Relaxed surfaces of YCu4P2 (P42/mnm)

Miller indices refer to the conventional cell with roughly a = 7.2 Å, c = 3.9 Å. A slab's termination, or an adsorbate's site, needn't be the most stable one. Unless it was free, the lattice is the bulk crystal's, which may come from another functional.

A (211) slab with H added as an adsorbate (24 Cu, 1 H, 12 P and 6 Y atoms), relaxed in RPBE with the first 23 atoms held:
43
Lattice="8.2725 0 0 -3.571 9.9997 0 0 0 21.9487" pbc="T T F"
P 4.163 1.91 6.466
Cu 1.723 9.878 6.6
P 0.117 1.478 6.849
Cu 3.15 7.43 6.919
Cu 2.04 2.796 7.092
Cu -0.383 3.807 7.287
Y 4.711 4.541 7.34
Cu 1.484 5.504 7.323
Y -1.228 9.721 7.252
Cu -0.938 6.367 7.435
P 0.957 7.806 7.372
Cu 6.218 1.912 7.808
P 5.258 7.408 7.794
Cu 4.02 9.607 7.994
Cu 3.703 1.985 8.863
P 2.397 4.166 9.024
Cu 1.51 9.696 9.091
P 6.51 3.785 9.386
Cu 0.175 5.148 9.599
Cu -0.079 7.742 9.645
Y 0.565 1.95 9.724
Y 2.916 6.95 9.724
Cu 5.911 6.158 9.804
Cu -2.637 8.752 9.85
P 2.864 0.106 10.056
Cu 4.325 4.212 10.359
P 3.437 9.751 10.406
Cu 5.706 1.918 10.579
Cu 1.81 4.277 11.454
Cu 3.202 2.017 11.621
P 0.601 6.474 11.631
P 4.891 6.12 12.064
Cu -1.478 7.531 12.094
Cu 4.267 8.39 12.086
Y 1.097 9.367 12.134
Cu 1.564 0.128 12.231
Y -1.203 4.181 12.194
Cu 7.363 1.096 12.34
P 1.004 2.416 12.601
Cu 2.69 6.425 12.55
Cu 4.108 4.05 12.858
P 5.243 2.01 12.969
H -1.075 8.94 13.013

A (211) slab with H added as an adsorbate (24 Cu, 1 H, 12 P and 6 Y atoms), relaxed in RPBE with the first 23 atoms held:
43
Lattice="8.2725 0 0 -3.571 9.9997 0 0 0 21.9487" pbc="T T F"
P 4.163 1.91 6.466
Cu 1.723 9.878 6.6
P 0.117 1.478 6.849
Cu 3.15 7.43 6.919
Cu 2.04 2.796 7.092
Cu -0.383 3.807 7.287
Y 4.711 4.541 7.34
Cu 1.484 5.504 7.323
Y -1.228 9.721 7.252
Cu -0.938 6.367 7.435
P 0.957 7.806 7.372
Cu 6.218 1.912 7.808
P 5.258 7.408 7.794
Cu 4.02 9.607 7.994
Cu 3.703 1.985 8.863
P 2.397 4.166 9.024
Cu 1.51 9.696 9.091
P 6.51 3.785 9.386
Cu 0.175 5.148 9.599
Cu -0.079 7.742 9.645
Y 0.565 1.95 9.724
Y 2.916 6.95 9.724
Cu 5.911 6.158 9.804
Cu -2.637 8.758 9.899
P 2.903 0.111 10.075
Cu 4.328 4.175 10.347
P 3.439 9.756 10.323
Cu 5.766 1.894 10.614
Cu 1.79 4.306 11.451
Cu 3.198 2.007 11.644
P 0.582 6.515 11.658
Cu -1.494 7.56 12.007
Cu 1.552 0.118 12.123
P 4.889 6.179 12.055
Y 1.24 9.378 12.143
Y -1.228 4.189 12.193
Cu 4.279 8.472 12.269
Cu 7.361 1.037 12.52
Cu 2.69 6.447 12.539
P 1.001 2.435 12.581
Cu 4.066 4.116 12.827
P 5.198 2.091 12.959
H 3.344 9.485 13.276

A (211) slab with CH3 added as an adsorbate (1 C, 24 Cu, 3 H, 12 P and 6 Y atoms), relaxed in RPBE with the first 23 atoms held:
46
Lattice="8.2725 0 0 -3.571 9.9997 0 0 0 21.9487" pbc="T T F"
P 4.163 1.91 6.466
Cu 1.723 9.878 6.6
P 0.117 1.478 6.849
Cu 3.15 7.43 6.919
Cu 2.04 2.796 7.092
Cu -0.383 3.807 7.287
Y 4.711 4.541 7.34
Cu 1.484 5.504 7.323
Y -1.228 9.721 7.252
Cu -0.938 6.367 7.435
P 0.957 7.806 7.372
Cu 6.218 1.912 7.808
P 5.258 7.408 7.794
Cu 4.02 9.607 7.994
Cu 3.703 1.985 8.863
P 2.397 4.166 9.024
Cu 1.51 9.696 9.091
P 6.51 3.785 9.386
Cu 0.175 5.148 9.599
Cu -0.079 7.742 9.645
Y 0.565 1.95 9.724
Y 2.916 6.95 9.724
Cu 5.911 6.158 9.804
Cu -2.611 8.768 9.827
P 2.907 0.107 10.083
Cu 4.319 4.197 10.352
P 3.427 9.746 10.432
Cu 5.703 1.907 10.59
Cu 1.833 4.393 11.509
Cu 3.207 1.997 11.643
P 0.569 6.485 11.566
P 4.754 6.109 12.012
Cu -1.515 7.491 11.987
Cu 1.549 0.123 12.142
Cu 4.418 8.442 12.102
Y -1.228 4.218 12.18
Cu 7.4 1.161 12.344
Y 1.182 9.298 12.266
P 1.041 2.477 12.586
Cu 4.126 4.035 12.847
Cu 2.607 6.769 12.769
P 5.257 2.019 12.979
C 1.976 7.98 14.345
H 0.882 8.137 14.502
H 2.507 8.9 14.651
H 2.248 7.23 15.107

A (211) slab (24 Cu, 12 P and 6 Y atoms), relaxed in RPBE with the first 23 atoms held:
42
Lattice="8.2725 0 0 -3.571 9.9997 0 0 0 21.9487" pbc="T T F"
P 4.163 1.91 6.466
Cu 1.723 9.878 6.6
P 0.117 1.478 6.849
Cu 3.15 7.43 6.919
Cu 2.04 2.796 7.092
Cu -0.383 3.807 7.287
Y 4.711 4.541 7.34
Cu 1.484 5.504 7.323
Y -1.228 9.721 7.252
Cu -0.938 6.367 7.435
P 0.957 7.806 7.372
Cu 6.218 1.912 7.808
P 5.258 7.408 7.794
Cu 4.02 9.607 7.994
Cu 3.703 1.985 8.863
P 2.397 4.166 9.024
Cu 1.51 9.696 9.091
P 6.51 3.785 9.386
Cu 0.175 5.148 9.599
Cu -0.079 7.742 9.645
Y 0.565 1.95 9.724
Y 2.916 6.95 9.724
Cu 5.911 6.158 9.804
Cu -2.617 8.751 9.85
P 2.888 0.112 10.061
Cu 4.322 4.197 10.357
P 3.432 9.735 10.426
Cu 5.7 1.914 10.585
Cu 1.813 4.293 11.454
Cu 3.183 1.99 11.641
P 0.584 6.494 11.657
Cu -1.495 7.532 12.014
P 4.883 6.098 12.074
Cu 4.351 8.397 12.13
Y 1.12 9.363 12.112
Cu 1.517 0.094 12.162
Y -1.212 4.18 12.195
Cu 7.364 1.106 12.356
Cu 2.691 6.464 12.534
P 1.012 2.422 12.601
Cu 4.105 4.028 12.847
P 5.238 1.996 12.979
